Relaxed surfaces of Cu5Au6 (I4/mmm)

Miller indices refer to the conventional cell with roughly a = 2.8 Å, c = 40.1 Å. A slab's termination, or an adsorbate's site, needn't be the most stable one. Unless it was free, the lattice is the bulk crystal's, which may come from another functional.

A (001) slab (6 Au and 5 Cu atoms), relaxed in r2SCAN:
11
Lattice="2.8396 0 0 0 2.8396 0 0 0 32.2271" pbc="T T F"
Au 0 0 7.152
Cu 1.42 1.42 8.892
Au 0 0 10.711
Cu 1.42 1.42 12.512
Au 0 0 14.312
Cu 1.42 1.42 16.114
Au 0 0 17.915
Cu 1.42 1.42 19.715
Au 0 0 21.516
Cu 1.42 1.42 23.335
Au 0 0 25.075

A (1 0 11) slab (30 Au and 25 Cu atoms), relaxed in r2SCAN:
55
Lattice="2.8396 0 0 -1.4198 25.5543 0 0 0 23.4428" pbc="T T F"
Au 0.002 18.785 7.104
Au 0.001 23.353 7.114
Au 0 0.406 7.235
Au 0.001 9.597 7.206
Au 0.002 14.198 7.181
Cu 1.421 21.055 7.23
Au 0 4.996 7.252
Cu 1.42 7.257 7.325
Cu 1.421 11.856 7.29
Cu 1.422 16.456 7.264
Cu 1.42 2.65 7.364
Cu 1.422 19.295 9.308
Cu 1.421 10.091 9.436
Cu 1.421 14.695 9.41
Au 0.001 21.576 9.433
Cu 1.42 0.895 9.487
Cu 1.421 5.495 9.484
Au 0 7.792 9.519
Au 0.001 12.391 9.484
Au 0.002 16.993 9.464
Au 0 3.196 9.555
Au 1.42 24.177 9.588
Au 0.001 19.63 11.546
Au 0 5.911 11.747
Cu 1.42 8.2 11.721
Au 0 10.489 11.696
Cu 1.42 12.778 11.691
Au 0.001 15.07 11.672
Cu 1.421 17.355 11.679
Au -0.001 1.33 11.771
Cu 1.419 3.622 11.752
Cu -0.001 24.599 11.764
Au 1.419 22.324 11.897
Au 0 8.608 13.924
Au 0 13.204 13.888
Au 0 17.778 13.854
Cu 1.418 1.705 14.032
Au -0.001 4.009 13.959
Cu 1.419 6.309 14.007
Cu 1.419 10.905 13.959
Cu 1.419 15.505 13.955
Au 1.418 20.379 14.01
Au 1.418 24.961 13.979
Cu -0.002 22.659 14.134
Cu 1.419 9.143 16.118
Cu 1.42 13.75 16.079
Cu 1.418 4.544 16.153
Au -0.001 6.803 16.236
Au 0 11.404 16.191
Au 0 15.994 16.208
Cu -0.001 20.899 16.213
Cu -0.002 25.498 16.178
Au -0.002 2.202 16.262
Au 1.419 18.601 16.329
Au 1.418 23.17 16.339
